Relaxed structures from a DFT study of a vacancy of La next to a vacancy of O in La2O3 (P-3m1); on the O site with 4 La at 2.37 to 2.45 Å

They can include metastable forms, forms that only their symmetry keeps from distorting, and reference structures, such as a clean host or a free molecule. Many lattices were held, and may come from another functional. Learned potentials proposed many of the starting structures, and made any amorphous part.

A supercell with the defect (47 La and 71 O atoms, charge -1), relaxed in r2SCAN:
118
Lattice="0 13.6321 0 11.8057 -6.816 0 0 -6.816 -12.254" pbc="T T T"
O 9.837 -10.233 -12.219
O 4.134 -7.057 -12.21
O 7.905 -6.85 -12.198
O 5.902 -3.422 -12.218
O 1.97 -3.051 -12.154
O 11.61 -0.239 -12.208
O 7.835 -0.033 -12.198
O 0.003 0.1 -12.23
O 3.932 0.101 -12.226
La 9.786 -7.962 -10.768
La 0.031 -4.492 -10.846
La 3.906 -4.491 -10.846
La 5.953 -1.146 -10.77
La 1.969 5.732 -10.823
La 5.879 -7.943 -10.721
La 7.821 -4.577 -10.729
La 11.746 -4.577 -10.683
La 1.968 -1.078 -10.745
La 9.861 -1.128 -10.721
La 3.997 2.237 -10.683
La 7.919 2.238 -10.727
O 1.969 -5.623 -10.193
O 7.832 -9.146 -10.083
O 11.784 -9.045 -10.107
O 5.862 -5.663 -10.085
O 7.906 -2.329 -10.085
O 3.957 -2.228 -10.106
O 9.88 1.152 -10.086
O 1.968 1.259 -10.084
O 0.03 4.497 -10.064
O 3.906 4.496 -10.063
O 9.807 -5.676 -10.048
O 5.936 1.139 -10.047
O 9.751 -7.979 -8.359
O 0.016 -4.515 -8.383
O 3.922 -4.514 -8.383
O 5.989 -1.163 -8.361
O 1.969 5.771 -8.38
O 5.883 -7.935 -8.263
O 9.857 -1.121 -8.263
O 7.822 -4.563 -8.247
O 11.782 -4.575 -8.224
O 1.968 -1.061 -8.209
O 3.96 2.24 -8.223
O 7.921 2.251 -8.246
La 11.747 -9.059 -7.713
La 3.996 -2.242 -7.713
La 1.969 8.005 -7.696
La 5.834 -5.667 -7.639
La 9.802 -5.732 -7.595
La 7.916 -2.286 -7.635
La 5.943 1.082 -7.594
La 9.91 1.147 -7.638
La 1.968 1.218 -7.56
La 7.822 4.53 -7.634
La 0.059 4.559 -7.645
La 3.877 4.556 -7.645
O 1.967 3.65 -6.313
O 11.576 -7.015 -6.206
O 4.166 -0.201 -6.206
O 0.04 6.922 -6.153
O 7.871 -6.865 -6.097
O 1.966 -3.376 -6.128
O 5.788 -3.379 -6.072
O 9.812 -3.429 -6.089
O 7.87 -0.05 -6.099
O 5.93 3.39 -6.094
O 9.952 3.436 -6.071
O 3.895 6.923 -6.149
La 1.968 -1.161 -4.962
O 1.969 1.135 -4.796
La 1.969 5.767 -4.665
La 9.857 -7.993 -4.611
La 7.882 -4.58 -4.602
La 3.928 -4.484 -4.588
La 11.767 -4.521 -4.579
La 5.882 -1.179 -4.61
La 9.83 -1.145 -4.62
La 7.862 2.235 -4.604
La 3.977 2.294 -4.58
La 5.911 5.674 -4.621
La 0.007 9.148 -4.588
O 9.828 -5.729 -3.977
O 7.897 -2.319 -3.956
O 5.914 1.086 -3.98
O 9.851 1.134 -3.961
O 7.843 4.497 -3.956
O 0.032 4.587 -4.024
O 3.903 4.585 -4.024
O 5.89 7.951 -3.962
O 1.968 8.034 -3.941
O 0.19 -2.14 -3.793
O 3.744 -2.139 -3.791
O 11.69 -4.468 -2.256
O 4.048 2.343 -2.258
O 7.895 -4.589 -2.155
O 5.972 -1.181 -2.193
O 9.864 -1.157 -2.17
O 7.846 2.227 -2.156
O 11.775 2.275 -2.171
O 9.77 5.636 -2.192
O 5.876 5.658 -2.169
O 1.968 5.761 -2.222
O 3.966 9.09 -2.172
La 9.916 -5.716 -1.529
La 7.916 -2.314 -1.517
La 5.825 1.098 -1.531
La 9.836 1.11 -1.507
La 0.067 4.51 -1.548
La 3.865 4.505 -1.548
La 7.824 4.502 -1.519
La 5.905 7.926 -1.507
La 1.968 7.993 -1.518
La 4.062 -2.305 -1.403
La 11.679 4.513 -1.404
O 1.969 10.549 -0.254
O 9.886 3.399 -0.062
O 5.857 10.212 -0.061
